Relaxed crystal structures

NaBa2FeS4 (P-1), relaxed in r2SCAN:
{"group": "P-1", "cell": {"a": 7.209, "b": 7.228, "c": 8.55, "alpha": 89.44, "beta": 73.54, "gamma": 80.08}, "sites": [["Na", "2i", 0.2234, 0.3516, 0.3158], ["Ba", "2i", 0.2614, 0.7985, 0.559], ["Ba", "2i", 0.2844, 0.7936, 0.0482], ["Fe", "2i", 0.2564, 0.2555, 0.8047], ["S", "2i", 0.0562, 0.2572, 0.6353], ["S", "2i", 0.0908, 0.2321, 0.0691], ["S", "2i", 0.4536, 0.4792, 0.7526], ["S", "2i", 0.4979, 0.9943, 0.7369]]}
